Relaxed point defects in K4SbBi3O12 (P-1)

Each is one defect in a periodic cell, named by the atoms that it adds and removes. Nearby atoms may have rearranged, and its site needn't be the most stable one. Unless it was free, the lattice is the bulk crystal's, which may come from another functional.

One O vacancy (Bi12K16O47Sb4, charge +1, atomic moments summing to 0.8 μB), loosely relaxed in r2SCAN:
79
Lattice="7.0831 -1.4655 -8.5881 7.0865 -8.7188 0.0064 -10.7042 -8.7322 -0.0121" pbc="T T T"
O 6.026 -9.17 -8.583
O 0.852 -6.812 -8.588
O 4.269 -17.952 -8.55
O 0.797 -13.547 -8.48
O 9.688 -13.489 -8.322
Sb 2.383 -18.05 -7.883
Bi -1.224 -13.653 -7.89
Bi 7.639 -13.521 -7.871
Sb 4.159 -9.337 -7.894
K -0.046 -9.188 -7.778
K 3.465 -13.4 -7.7
O 2.225 -16.07 -7.614
O -1.516 -11.566 -7.641
O 7.303 -11.458 -7.605
K 8.835 -9.071 -7.619
K 5.374 -4.718 -7.625
O 3.972 -7.377 -7.516
O 5.828 -14.436 -7.13
O 2.39 -9.99 -7.15
O 11.296 -9.93 -7.137
O 7.693 -5.772 -7.091
O 4.738 -9.672 -6.022
O -4.181 -9.581 -5.981
O -0.664 -13.983 -5.871
O 0.918 -4.933 -5.733
K 1.683 -14.953 -5.29
O 2.975 -12.416 -5.282
O -0.39 -8.253 -5.345
K 3.417 -6.098 -5.28
O 4.813 -3.669 -5.308
K -1.864 -10.591 -5.225
O 8.319 -8.129 -5.224
Bi -0.649 -6.239 -5.206
K 7.019 -10.621 -5.122
Bi 2.901 -10.313 -5.131
Bi 8.216 -6.026 -5.06
Bi 4.682 -1.577 -5.116
O 6.189 -6.085 -4.502
O -2.531 -6.078 -4.405
O 2.666 -1.78 -4.445
O 0.937 -10.529 -4.343
O 0.768 -17.15 -4.153
O -2.73 -12.818 -4.198
O 2.619 -8.396 -4.185
Bi -4.741 -12.912 -3.581
Bi -1.246 -17.349 -3.488
Bi 4.057 -12.882 -3.459
Bi 0.652 -8.636 -3.458
K -0.078 -12.746 -3.355
O -4.887 -10.818 -3.377
O 4.109 -10.743 -3.404
K -3.593 -8.343 -3.375
K 5.344 -8.272 -3.425
O 0.391 -6.497 -3.373
O -1.402 -15.255 -3.287
K 1.88 -3.988 -3.256
O 4.17 -5.02 -2.767
O -1.224 -9.262 -2.652
O 2.295 -13.668 -2.648
O 7.624 -9.35 -2.61
O -4.197 -13.197 -1.554
O -7.843 -9.014 -1.477
O 1.082 -8.916 -1.419
O -2.413 -4.456 -1.416
O -0.512 -11.511 -1.031
K -5.372 -9.859 -0.993
O -3.964 -7.36 -0.953
O 5.002 -7.395 -0.972
O 1.232 -2.869 -0.998
K -1.877 -14.222 -0.929
K 3.586 -9.818 -0.939
K -0.036 -5.505 -0.907
Sb -0.735 -9.54 -0.738
Bi 4.714 -5.308 -0.742
Sb 1.075 -0.894 -0.712
Bi -4.219 -5.281 -0.625
O 2.676 -5.396 -0.197
O -2.622 -9.7 -0.116
O -0.798 -0.996 -0.027

One Bi vacancy (Bi11K16O48Sb4, charge -5), loosely relaxed in r2SCAN:
79
Lattice="7.0831 -1.4655 -8.5881 7.0865 -8.7188 0.0064 -10.7042 -8.7322 -0.0121" pbc="T T T"
O 4.327 -18.001 -8.565
O 4.534 -11.202 -8.582
O 6.087 -9.188 -8.581
O 6.278 -2.467 -8.588
O 9.701 -13.554 -8.416
Bi -1.101 -13.681 -7.96
O 0.834 -13.127 -7.956
Sb 2.395 -17.971 -7.877
Sb 4.205 -9.338 -7.905
Bi 7.666 -13.62 -7.842
K 9.051 -8.833 -7.813
K 3.334 -13.592 -7.75
K -0.118 -9.223 -7.717
O -1.612 -11.596 -7.626
O 7.41 -11.503 -7.601
O 4.04 -7.372 -7.626
K 5.415 -4.692 -7.642
O 2.638 -16.125 -7.451
O 2.404 -9.899 -7.183
O 5.835 -14.378 -7.054
O 11.257 -9.94 -7.071
O 7.69 -5.738 -7.113
O -4.169 -9.728 -5.987
O 4.732 -9.605 -6.004
O -0.706 -14.01 -5.809
O 1.141 -5.267 -5.829
K 1.644 -14.915 -5.454
O 3.071 -12.392 -5.347
K -1.893 -10.664 -5.257
O -0.549 -8.118 -5.268
O 8.45 -8.134 -5.293
K 3.59 -6.159 -5.321
O 4.866 -3.724 -5.328
K 7.088 -10.503 -5.133
Bi 2.875 -10.299 -5.144
Bi 8.186 -6.012 -5.096
Bi 4.675 -1.654 -5.117
Bi -0.702 -6.009 -5.041
O 6.234 -6.195 -4.481
O 0.863 -10.523 -4.428
O -2.707 -6.122 -4.387
O -2.813 -12.818 -4.264
O 2.661 -1.822 -4.346
O 0.754 -17.126 -4.215
O 6.145 -12.782 -4.169
O 2.548 -8.39 -4.237
Bi 4.121 -12.881 -3.553
Bi -1.227 -17.334 -3.484
Bi 0.564 -8.619 -3.492
K -3.633 -8.41 -3.504
Bi -4.788 -12.97 -3.41
O -4.961 -10.789 -3.4
K -0.172 -12.807 -3.338
O 3.948 -10.774 -3.34
O -1.464 -15.259 -3.228
K 5.209 -8.126 -3.205
O 0.355 -6.532 -3.25
K 1.945 -4.128 -3.134
O 4.199 -5.187 -2.948
O 2.287 -13.665 -2.748
O -1.268 -9.313 -2.584
O 7.602 -9.233 -2.613
O -3.929 -12.652 -1.618
O -7.811 -9.063 -1.482
O 1.094 -8.985 -1.459
O -2.428 -4.449 -1.531
O 1.187 -2.817 -1.063
O -0.468 -11.544 -1.019
K -5.288 -10.011 -0.994
O -3.87 -7.422 -1.019
K -0.069 -5.38 -0.899
K -2.117 -14.225 -0.844
K 3.608 -9.817 -0.842
O 4.934 -7.504 -0.822
Sb -0.679 -9.588 -0.695
Bi -4.219 -5.321 -0.743
Sb 1.053 -0.912 -0.708
O 2.514 -5.203 -0.414
O -6.245 -5.419 -0.114

One Bi vacancy (Bi11K16O48Sb4, charge -3, atomic moments summing to 1.7 μB), loosely relaxed in r2SCAN:
79
Lattice="7.0831 -1.4655 -8.5881 7.0865 -8.7188 0.0064 -10.7042 -8.7322 -0.0121" pbc="T T T"
O 4.223 -17.9 -8.573
O 9.625 -13.533 -8.583
O 4.442 -11.207 -8.585
O 0.808 -13.526 -8.445
Sb 2.344 -18.08 -7.903
Bi -1.227 -13.582 -7.871
Sb 4.176 -9.318 -7.898
Bi 7.67 -13.652 -7.712
K 8.743 -9.148 -7.742
K 5.199 -4.764 -7.703
O 2.138 -16.118 -7.574
O -1.521 -11.484 -7.616
O 7.292 -11.517 -7.615
O 3.975 -7.354 -7.608
K 3.737 -13.563 -7.515
K -0.138 -8.865 -7.452
O 5.987 -14.762 -7.161
O 2.353 -9.861 -7.175
O 11.278 -9.991 -7.137
O 7.644 -5.635 -7.058
O -4.176 -9.652 -6.019
O 4.71 -9.642 -6.008
O 1.382 -4.782 -5.895
O -0.699 -13.873 -5.845
O 2.896 -12.359 -5.376
K 1.651 -14.857 -5.284
O 8.415 -8.095 -5.278
O 4.906 -3.7 -5.313
K 7.074 -10.709 -5.218
K 3.359 -6.226 -5.223
K -1.892 -10.611 -5.118
Bi 2.812 -10.307 -5.139
Bi 4.709 -1.609 -5.103
O -0.78 -8.171 -5.041
Bi 8.216 -6.002 -5.048
O 4.29 -14.692 -4.804
O 0.744 -10.337 -4.524
O 6.214 -6.145 -4.387
O 2.716 -1.789 -4.379
O 0.818 -17.149 -4.196
O 2.634 -8.464 -4.176
O -2.733 -12.838 -4.108
O 6.21 -12.578 -3.779
Bi 4.257 -12.948 -3.653
Bi -1.19 -17.326 -3.496
Bi -4.755 -12.934 -3.523
K 5.297 -8.458 -3.464
K -3.365 -8.149 -3.542
O 3.859 -10.861 -3.369
Bi 0.591 -8.476 -3.404
K 1.637 -4.132 -3.409
O -1.331 -15.231 -3.326
K 0.095 -12.59 -3.259
O -4.879 -10.828 -3.346
O 0.886 -6.574 -2.975
O 2.399 -13.801 -2.875
O 4.12 -4.949 -2.717
O -1.276 -9.377 -2.571
O 7.668 -9.247 -2.606
O -4.202 -13.252 -1.501
O -7.807 -8.911 -1.451
O -2.449 -4.5 -1.529
O 1.061 -9.168 -1.437
K -1.787 -14.197 -0.98
K 3.514 -9.887 -1.009
O -3.86 -7.415 -1.033
O 4.955 -7.4 -0.982
K -0.126 -5.408 -1.001
O 1.339 -2.793 -1.025
O -0.619 -11.655 -0.901
K -5.302 -9.78 -0.917
Bi -4.226 -5.31 -0.814
Sb -0.751 -9.669 -0.7
Bi 4.675 -5.297 -0.702
Sb 1.118 -0.826 -0.715
O -6.205 -5.448 -0.239
O 2.665 -5.372 -0.059
O -0.775 -1.008 -0.06
O -1.038 -7.748 -0.017

One Bi vacancy (Bi11K16O48Sb4, charge -1, atomic moments summing to 1.6 μB), loosely relaxed in r2SCAN:
79
Lattice="7.0831 -1.4655 -8.5881 7.0865 -8.7188 0.0064 -10.7042 -8.7322 -0.0121" pbc="T T T"
O 4.34 -17.946 -8.572
O 9.678 -13.519 -8.494
O 6.04 -9.182 -8.529
O 6.338 -2.456 -8.463
O 0.805 -13.517 -8.441
Sb 2.479 -17.991 -7.902
Bi 7.653 -13.606 -7.895
Sb 4.151 -9.351 -7.877
Bi -1.206 -13.67 -7.822
O 2.407 -15.993 -7.741
K 3.497 -13.39 -7.724
K -0.069 -9.168 -7.695
O -1.531 -11.588 -7.55
O 7.35 -11.52 -7.615
K 5.315 -4.737 -7.617
O 3.934 -7.382 -7.55
K 8.81 -9.12 -7.439
O 11.327 -9.662 -7.339
O 5.848 -14.413 -7.078
O 2.382 -10.036 -7.142
O 7.676 -5.731 -7.061
O 4.687 -9.641 -5.98
O -4.042 -9.234 -6.003
O 1.132 -5.194 -5.887
O -0.66 -14.1 -5.824
K 1.765 -15.061 -5.367
O 3.036 -12.469 -5.301
O -0.462 -8.117 -5.282
O 4.584 -3.8 -5.298
K 6.97 -10.612 -5.156
K 3.408 -6.253 -5.196
K -1.957 -10.585 -5.101
Bi 2.869 -10.376 -5.104
O 8.034 -8.091 -5.144
Bi -0.651 -6.026 -5.071
Bi 8.149 -6.029 -5.009
O 9.635 -10.38 -4.576
O 6.056 -5.908 -4.579
O 0.863 -10.531 -4.405
O -2.658 -6.159 -4.439
O -2.687 -12.877 -4.129
O 6.168 -12.843 -4.128
O 2.629 -8.493 -4.122
O 0.78 -16.819 -3.658
Bi -4.787 -12.732 -3.618
Bi 4.154 -12.959 -3.528
O -4.589 -10.741 -3.519
Bi 9.401 -8.722 -3.478
Bi 0.609 -8.614 -3.482
K 5.412 -8.259 -3.497
K -0.028 -12.823 -3.363
K -3.616 -8.361 -3.414
K 1.861 -3.861 -3.419
O 4.007 -10.864 -3.346
O 0.502 -6.514 -3.323
O -1.468 -15.361 -3.244
O 2.343 -13.758 -2.743
O 4.129 -4.933 -2.731
O -1.239 -9.252 -2.614
O 7.548 -9.382 -2.503
O -4.216 -13.121 -1.589
O -2.388 -4.533 -1.503
O -7.866 -9.102 -1.448
O 1.078 -8.925 -1.431
K -5.376 -9.855 -1.161
O -0.518 -11.531 -1.043
K 3.577 -9.793 -0.966
O -3.946 -7.41 -0.958
O 5.028 -7.386 -0.979
O 1.278 -2.915 -0.951
K -1.909 -14.178 -0.941
K 0.032 -5.495 -0.937
Bi 4.728 -5.252 -0.765
Sb -0.711 -9.557 -0.715
Bi -4.218 -5.32 -0.717
Sb 1.101 -0.938 -0.664
O -6.254 -5.392 -0.156
O -2.597 -9.713 -0.077
O 2.744 -5.441 -0.064

One Bi vacancy (Bi11K16O48Sb4, charge -2, atomic moments summing to 2.4 μB), loosely relaxed in r2SCAN:
79
Lattice="7.0831 -1.4655 -8.5881 7.0865 -8.7188 0.0064 -10.7042 -8.7322 -0.0121" pbc="T T T"
O 4.22 -17.904 -8.571
O 4.442 -11.195 -8.587
O 0.807 -13.525 -8.474
O 9.681 -13.514 -8.531
Sb 2.341 -18.083 -7.9
Bi -1.222 -13.584 -7.883
Sb 4.179 -9.307 -7.903
Bi 7.71 -13.609 -7.69
K 8.794 -9.144 -7.749
K 5.243 -4.754 -7.696
O 2.131 -16.118 -7.577
K 3.612 -13.525 -7.552
O -1.517 -11.489 -7.624
O 7.302 -11.494 -7.596
O 4.002 -7.333 -7.622
K -0.137 -8.935 -7.504
O 5.895 -14.696 -7.183
O 2.363 -9.839 -7.165
O 11.281 -10.004 -7.131
O 7.661 -5.647 -7.066
O -4.177 -9.651 -6.016
O 4.715 -9.625 -6.009
O -0.685 -13.871 -5.857
O 1.234 -4.822 -5.816
O 2.814 -12.35 -5.364
K 1.639 -14.9 -5.271
O 8.435 -8.098 -5.282
O 4.89 -3.712 -5.311
K 7.1 -10.624 -5.227
K 3.316 -6.229 -5.244
K -1.897 -10.615 -5.131
Bi 2.836 -10.291 -5.14
O -0.704 -8.196 -5.081
Bi 8.235 -6.004 -5.057
Bi 4.713 -1.619 -5.099
O 4.353 -14.668 -4.816
O 0.771 -10.316 -4.514
O 6.229 -6.146 -4.416
O 2.718 -1.793 -4.375
O 0.832 -17.168 -4.172
O -2.724 -12.843 -4.112
O 2.678 -8.492 -4.082
O 6.211 -12.582 -3.838
Bi 4.113 -13.037 -3.685
Bi -1.18 -17.329 -3.495
Bi -4.748 -12.948 -3.535
K 5.324 -8.406 -3.452
K -3.346 -8.134 -3.546
O 4.003 -10.936 -3.429
O -4.867 -10.845 -3.351
Bi 0.604 -8.482 -3.373
K 1.711 -4.126 -3.366
O -1.32 -15.232 -3.328
K 0.016 -12.564 -3.272
O 0.788 -6.555 -3.009
O 2.273 -13.787 -2.805
O 4.137 -4.99 -2.735
O -1.254 -9.393 -2.565
O 7.672 -9.262 -2.616
O -2.458 -4.518 -1.608
O -4.2 -13.262 -1.509
O 1.079 -9.175 -1.413
O -7.811 -8.905 -1.448
K 3.563 -9.898 -1.063
K -1.8 -14.217 -0.987
O -3.88 -7.39 -1.023
O 4.947 -7.409 -0.977
O 1.323 -2.796 -1.028
K -5.307 -9.771 -0.95
K -0.13 -5.428 -0.948
O -0.603 -11.661 -0.846
Bi -4.237 -5.291 -0.786
Sb -0.748 -9.657 -0.685
Bi 4.676 -5.307 -0.714
Sb 1.113 -0.828 -0.718
O -6.208 -5.398 -0.119
O 2.661 -5.368 -0.091
O -0.778 -1.008 -0.068
O -1.034 -7.745 -0.011

One Sb vacancy (Bi12K16O48Sb3, charge -5), relaxed in r2SCAN:
79
Lattice="7.0831 -1.4655 -8.5881 7.0865 -8.7188 0.0064 -10.7042 -8.7322 -0.0121" pbc="T T T"
O 4.532 -11.253 -8.563
O 4.17 -17.476 -8.486
O 9.748 -13.543 -8.521
O 6.053 -9.231 -8.467
O 0.725 -13.476 -8.405
Sb 2.385 -17.942 -8.055
K 5.654 -4.44 -7.973
Bi 7.72 -13.614 -7.92
K -0.427 -9.356 -7.867
Bi -1.362 -13.512 -7.76
Sb 4.171 -9.386 -7.824
O 7.469 -11.512 -7.69
O 2.01 -15.995 -7.601
K 3.421 -13.544 -7.616
K 8.879 -8.964 -7.557
O 3.973 -7.419 -7.526
O 11.261 -9.875 -7.242
O 5.866 -14.309 -7.122
O 2.38 -9.982 -7.126
O -1.143 -11.668 -7.023
O 7.542 -5.838 -6.878
O -4.187 -9.579 -6.116
O 4.714 -9.69 -5.937
O 1.169 -5.199 -5.891
O -0.69 -14.268 -5.839
O 5.074 -3.726 -5.461
K 1.66 -14.981 -5.305
O 2.946 -12.412 -5.275
K 7.139 -10.598 -5.286
O -0.507 -8.066 -5.304
Bi 4.729 -1.602 -5.272
O 8.334 -8.236 -5.161
K 3.619 -6.116 -5.202
Bi 2.837 -10.302 -5.067
Bi -0.67 -5.963 -5.11
K -2.034 -10.511 -5.037
Bi 8.206 -6.172 -4.949
O 2.817 -1.936 -4.578
O -2.698 -6.122 -4.505
O 0.75 -17.17 -4.394
O 0.844 -10.47 -4.321
O 6.094 -12.756 -4.236
O 2.577 -8.382 -4.166
O 6.198 -6.196 -4.17
O -2.689 -12.895 -4.103
Bi -4.726 -12.893 -3.574
Bi 4.108 -12.937 -3.543
K -0.043 -12.813 -3.522
O -4.773 -10.785 -3.498
Bi 0.552 -8.53 -3.499
Bi -1.143 -17.512 -3.368
K -3.748 -8.291 -3.429
O 3.909 -10.845 -3.282
O 0.378 -6.435 -3.297
O -1.406 -15.352 -3.223
K 1.629 -3.702 -3.06
K 5.72 -8.588 -3.035
O 7.899 -9.832 -2.883
O 4.067 -4.701 -2.786
O 2.317 -13.795 -2.725
O -1.313 -9.207 -2.581
O -7.214 -8.787 -1.654
O -2.369 -4.608 -1.554
O -4.265 -13.035 -1.513
O 1.026 -8.827 -1.451
K -1.867 -14.077 -1.053
O -0.449 -11.516 -1.106
O 4.841 -7.163 -1.093
K -5.194 -10.021 -0.972
O -3.835 -7.465 -0.956
K 3.436 -9.685 -0.918
K -0.007 -5.553 -0.813
Sb -0.702 -9.568 -0.721
Bi -4.179 -5.369 -0.703
Bi 4.566 -5.144 -0.73
O 0.964 -3.096 -0.691
O 5.988 -9.422 -0.369
O -6.213 -5.421 -0.11
O 2.589 -5.336 -0.126

One Sb vacancy (Bi12K16O48Sb3, charge -3, atomic moments summing to 1.7 μB), loosely relaxed in r2SCAN:
79
Lattice="7.0831 -1.4655 -8.5881 7.0865 -8.7188 0.0064 -10.7042 -8.7322 -0.0121" pbc="T T T"
O 0.795 -13.529 -8.523
O 9.724 -13.524 -8.496
O 6.08 -9.212 -8.493
O 4.15 -17.732 -8.384
Sb 2.311 -17.934 -7.901
Bi 7.693 -13.614 -7.899
K 5.594 -4.535 -7.891
Bi -1.271 -13.52 -7.831
K -0.296 -9.275 -7.762
Sb 4.195 -9.338 -7.847
K 3.446 -13.508 -7.738
O 7.441 -11.519 -7.67
O 2.056 -15.984 -7.604
O 4.016 -7.362 -7.565
K 8.837 -8.92 -7.508
O 11.227 -9.915 -7.189
O 5.857 -14.367 -7.094
O -0.902 -11.679 -7.147
O 2.401 -9.913 -7.117
O 7.611 -5.868 -7.013
O 4.738 -9.651 -5.951
O -4.271 -9.507 -5.972
O -0.681 -14.289 -5.888
O 1.146 -5.182 -5.872
O 4.972 -3.684 -5.436
K 1.688 -14.956 -5.285
O 3.035 -12.407 -5.327
O -0.472 -8.082 -5.299
K 7.116 -10.643 -5.248
K -1.999 -10.491 -5.249
K 3.577 -6.131 -5.237
Bi 4.65 -1.592 -5.172
Bi 2.879 -10.304 -5.088
Bi -0.67 -5.993 -5.085
O 8.195 -8.247 -5.035
Bi 8.18 -6.123 -5.032
O 2.724 -1.861 -4.485
O 0.689 -17.13 -4.358
O 0.885 -10.486 -4.36
O -2.683 -6.152 -4.443
O -2.753 -12.82 -4.286
O 6.167 -6.161 -4.329
O 6.115 -12.793 -4.202
O 2.62 -8.405 -4.143
Bi -4.736 -12.903 -3.605
Bi 4.118 -12.936 -3.55
K -0.125 -12.789 -3.498
Bi 0.591 -8.566 -3.497
O -4.918 -10.814 -3.382
K -3.726 -8.371 -3.403
Bi -1.188 -17.412 -3.341
O -1.485 -15.257 -3.272
O 3.955 -10.844 -3.307
O 0.421 -6.472 -3.302
K 5.651 -8.483 -3.174
K 1.677 -3.821 -3.152
O 7.833 -9.833 -2.758
O 4.087 -4.826 -2.817
O 2.307 -13.722 -2.73
O -1.266 -9.24 -2.612
O -4.198 -13.238 -1.589
O -7.355 -8.547 -1.595
O -2.375 -4.553 -1.554
O 1.055 -8.867 -1.453
O -0.483 -11.538 -1.064
O -3.851 -7.407 -0.965
O 4.865 -7.269 -1.015
K -1.837 -14.304 -0.946
K -5.369 -9.875 -0.886
K 3.496 -9.707 -0.931
K 0.002 -5.515 -0.87
Bi 4.608 -5.215 -0.786
O 1.04 -3.025 -0.804
Sb -0.699 -9.568 -0.724
Bi -4.181 -5.326 -0.714
O 2.616 -5.33 -0.174
O 6.144 -9.472 -0.129
O -6.199 -5.412 -0.089
O -2.571 -9.733 -0.021

One Sb vacancy (Bi12K16O48Sb3, charge -1, atomic moments summing to 3.3 μB), loosely relaxed in r2SCAN:
79
Lattice="7.0831 -1.4655 -8.5881 7.0865 -8.7188 0.0064 -10.7042 -8.7322 -0.0121" pbc="T T T"
O 0.882 -13.604 -8.469
O 6.083 -9.23 -8.513
O 9.718 -13.534 -8.433
O 4.197 -17.735 -8.229
Bi 7.685 -13.638 -7.858
Sb 4.185 -9.333 -7.884
Sb 2.315 -18.042 -7.833
Bi -1.143 -13.55 -7.845
K 5.461 -4.518 -7.789
K 3.511 -13.515 -7.709
O -0.968 -11.544 -7.673
K -0.146 -9.09 -7.692
O 7.413 -11.544 -7.62
K 8.86 -9.053 -7.641
O 4.054 -7.352 -7.624
O 2.052 -16.079 -7.544
O 2.386 -9.911 -7.152
O 5.869 -14.453 -7.077
O 11.24 -10.024 -7.102
O 7.705 -5.62 -7.04
O 4.698 -9.588 -5.972
O -4.286 -9.567 -5.888
O -0.636 -13.975 -5.821
O 1.145 -5.272 -5.85
K -1.92 -10.569 -5.448
O 3.031 -12.399 -5.347
K 3.571 -6.202 -5.317
O 4.862 -3.716 -5.327
K 1.696 -14.954 -5.222
K 7.027 -10.549 -5.235
O -0.552 -8.114 -5.244
O 8.368 -8.101 -5.221
Bi 2.855 -10.302 -5.126
Bi -0.698 -6.022 -5.055
Bi 4.642 -1.627 -5.071
Bi 8.221 -5.994 -5.042
O 0.854 -10.492 -4.436
O -2.708 -6.133 -4.423
O 6.22 -6.146 -4.404
O 2.65 -1.78 -4.402
O 0.759 -17.156 -4.161
O -2.759 -12.768 -4.215
O 6.131 -12.788 -4.223
O 2.562 -8.407 -4.171
Bi -4.756 -12.942 -3.551
Bi 4.128 -12.901 -3.572
Bi 0.559 -8.606 -3.479
Bi -1.216 -17.314 -3.437
K -0.093 -12.696 -3.352
O 3.955 -10.81 -3.353
K -3.591 -8.425 -3.404
K 1.764 -4.033 -3.417
O -1.384 -15.206 -3.297
O -4.984 -10.865 -3.286
K 5.273 -8.317 -3.299
O 0.37 -6.513 -3.258
O 7.595 -9.333 -2.823
O 4.117 -4.997 -2.773
O 2.315 -13.672 -2.741
O -1.256 -9.336 -2.597
O -4.188 -13.319 -1.555
O -2.384 -4.463 -1.56
O -7.602 -8.681 -1.493
O 1.065 -8.96 -1.45
O -0.528 -11.577 -0.991
O -3.88 -7.391 -0.992
O 1.333 -3.137 -1.044
K -1.84 -14.302 -0.926
K -5.395 -9.866 -0.858
K 3.525 -9.808 -0.934
O 4.853 -7.378 -0.922
K -0.077 -5.507 -0.85
Sb -0.709 -9.606 -0.698
Bi -4.172 -5.297 -0.742
Bi 4.657 -5.313 -0.742
O 2.61 -5.309 -0.166
O -6.195 -5.397 -0.149
O -0.74 -0.808 -0.08
O -2.595 -9.732 -0.025

One Sb vacancy (Bi12K16O48Sb3, charge -2, atomic moments summing to 2.5 μB), loosely relaxed in r2SCAN:
79
Lattice="7.0831 -1.4655 -8.5881 7.0865 -8.7188 0.0064 -10.7042 -8.7322 -0.0121" pbc="T T T"
O 0.827 -13.534 -8.554
O 6.2 -2.22 -8.563
O 9.729 -13.528 -8.482
O 6.07 -9.233 -8.497
O 4.153 -17.684 -8.294
Bi 7.7 -13.626 -7.885
K 5.512 -4.575 -7.868
Sb 2.308 -17.897 -7.838
Bi -1.185 -13.522 -7.817
Sb 4.185 -9.342 -7.847
K 3.47 -13.53 -7.685
O 7.433 -11.536 -7.655
K -0.215 -9.134 -7.664
O 2.009 -15.952 -7.581
K 8.84 -8.99 -7.646
O 4.033 -7.361 -7.585
O -0.965 -11.58 -7.466
O 5.876 -14.41 -7.088
O 2.388 -9.906 -7.118
O 11.233 -9.873 -7.129
O 7.669 -5.723 -7.036
O 4.715 -9.642 -5.948
O -4.3 -9.426 -5.885
O 1.148 -5.21 -5.863
O -0.622 -14.128 -5.842
K -1.989 -10.531 -5.376
O 4.992 -3.69 -5.422
O 3.009 -12.401 -5.323
K 7.079 -10.608 -5.272
O 8.267 -8.164 -5.257
O -0.524 -8.087 -5.252
K 3.57 -6.163 -5.251
K 1.685 -15.036 -5.192
Bi 2.863 -10.297 -5.089
Bi 8.223 -6.075 -5.058
Bi -0.679 -5.996 -5.067
Bi 4.659 -1.606 -5.136
O 2.698 -1.883 -4.591
O 0.858 -10.476 -4.393
O 6.213 -6.161 -4.366
O -2.699 -6.137 -4.446
O -2.717 -12.817 -4.242
O 6.104 -12.783 -4.217
O 0.687 -17.199 -4.118
O 2.596 -8.404 -4.141
Bi -4.72 -12.926 -3.598
Bi 4.106 -12.924 -3.56
Bi 9.39 -8.726 -3.481
Bi 0.574 -8.575 -3.481
K -0.094 -12.745 -3.423
O -4.923 -10.846 -3.357
K -3.627 -8.392 -3.385
O -1.455 -15.311 -3.296
O 3.937 -10.837 -3.308
O 0.404 -6.479 -3.28
K 1.679 -3.873 -3.276
K 5.625 -8.479 -3.191
O 4.101 -4.878 -2.822
O 2.305 -13.723 -2.728
O 7.854 -9.761 -2.738
O -1.263 -9.275 -2.598
O -4.199 -13.268 -1.582
O -7.45 -8.597 -1.553
O -2.384 -4.544 -1.564
O 1.056 -8.906 -1.448
K -1.839 -14.28 -0.962
O -0.502 -11.566 -1.033
O -3.874 -7.412 -0.963
O 4.867 -7.292 -0.978
K -5.313 -9.877 -0.875
K 3.519 -9.721 -0.918
K -0.069 -5.551 -0.864
O 1.08 -3.112 -0.891
Bi 4.612 -5.236 -0.79
Sb -0.707 -9.596 -0.712
Bi -4.179 -5.322 -0.72
O 2.581 -5.277 -0.202
O -6.198 -5.413 -0.113
O -2.581 -9.742 -0.009

One interstitial O atom (Bi12K16O49Sb4, charge -2), loosely relaxed in r2SCAN:
81
Lattice="7.0831 -1.4655 -8.5881 7.0865 -8.7188 0.0064 -10.7042 -8.7322 -0.0121" pbc="T T T"
O 0.766 -13.507 -8.474
O 9.652 -13.484 -8.487
O 5.993 -9.192 -8.545
Sb 2.424 -17.998 -7.977
Bi -1.257 -13.614 -7.865
Sb 4.103 -9.297 -7.902
Bi 7.632 -13.603 -7.848
K 5.313 -4.677 -7.755
K 3.481 -13.447 -7.684
K -0.146 -9.058 -7.661
O 2.207 -16.043 -7.643
O -1.59 -11.525 -7.606
O 7.232 -11.529 -7.56
O 3.957 -7.322 -7.618
K 8.87 -9.232 -7.536
O 2.32 -9.921 -7.164
O 11.401 -9.892 -7.183
O 5.817 -14.466 -7.096
O 7.635 -5.676 -7.051
O -3.99 -9.534 -6.116
O 4.626 -9.509 -6.001
O -0.666 -13.928 -5.869
O 1.118 -5.369 -5.875
O 9.219 -11.2 -5.575
O 5.09 -3.685 -5.381
K 1.67 -14.939 -5.287
O 2.992 -12.376 -5.344
O 8.34 -8.093 -5.255
K 3.544 -6.15 -5.268
K -1.827 -10.622 -5.151
Bi -5.752 -10.301 -5.196
O -0.582 -8.149 -5.207
K 6.821 -10.478 -5.134
Bi 2.824 -10.281 -5.118
Bi -0.729 -6.049 -5.075
Bi 8.224 -6.015 -5.04
O -2.753 -6.11 -4.487
O 2.895 -1.961 -4.49
O 0.846 -10.489 -4.381
O 6.219 -6.131 -4.356
O 0.92 -17.205 -4.167
O 6.121 -12.814 -4.225
O -2.682 -12.84 -4.116
O 2.564 -8.391 -4.125
Bi 4.116 -12.893 -3.585
Bi -1.163 -17.316 -3.478
Bi -4.704 -12.913 -3.543
O -4.701 -10.814 -3.373
O 3.997 -10.79 -3.379
Bi 0.557 -8.59 -3.43
K 5.356 -8.355 -3.392
K -3.526 -8.317 -3.4
K 1.662 -4.005 -3.376
O -1.317 -15.21 -3.313
K -0.049 -12.72 -3.321
O 0.339 -6.502 -3.25
O 2.299 -13.686 -2.779
O 4.11 -4.87 -2.761
O 7.65 -9.387 -2.613
O -1.285 -9.317 -2.579
O -2.414 -4.49 -1.564
O -4.219 -13.192 -1.509
O -7.808 -9.004 -1.385
O 1.024 -8.959 -1.381
K -1.86 -14.153 -0.98
O -0.582 -11.55 -1.001
K -5.357 -9.834 -1.005
K 3.528 -9.774 -0.965
O -3.969 -7.376 -0.998
O 4.986 -7.348 -1.032
O 1.253 -2.862 -1.002
K -0.055 -5.503 -0.853
Bi -4.243 -5.269 -0.761
Sb -0.777 -9.588 -0.679
Bi 4.652 -5.263 -0.746
Sb 1.103 -0.877 -0.738
O -6.269 -5.365 -0.187
O -2.814 -16.421 -0.098
O 2.649 -5.407 -0.097
O -0.784 -0.959 -0.085
O -2.676 -9.699 -0.038
